Relaxed structures from a DFT study of SiH2(NEt2)2 adsorbed on amorphous InGaZnO4 with 6.9 OH per nm²

They can include metastable forms and reference structures, such as a clean host or a free molecule. Learned potentials proposed many of the starting structures, and made any amorphous part.

The free adsorbate (C8H22N2Si), relaxed in r2SCAN+rVV10:
33
C8H22N2Si
Si 0.171 -0.229 -1.252
H 0.963 0.661 -2.138
H -0.212 -1.518 -1.881
C 3.684 -0.144 -0.208
C 2.36 0.316 0.392
N 1.229 -0.546 0.065
C 0.801 -1.47 1.104
C 1.824 -2.545 1.451
H 3.943 -1.15 0.124
H 3.616 -0.16 -1.297
H 4.494 0.533 0.074
H 2.445 0.383 1.484
H 2.157 1.336 0.044
H 0.534 -0.918 2.02
H -0.121 -1.956 0.765
H 2.733 -2.107 1.867
H 2.098 -3.117 0.563
H 1.417 -3.231 2.197
C -1.319 2.031 1.099
C -1.295 1.914 -0.423
N -1.327 0.544 -0.921
C -2.569 -0.188 -0.715
C -3.752 0.386 -1.487
H -0.476 1.492 1.536
H -2.238 1.616 1.518
H -1.259 3.077 1.407
H -2.126 2.486 -0.85
H -0.382 2.385 -0.805
H -2.399 -1.218 -1.041
H -2.828 -0.244 0.352
H -4.016 1.387 -1.143
H -3.522 0.441 -2.552
H -4.631 -0.247 -1.352
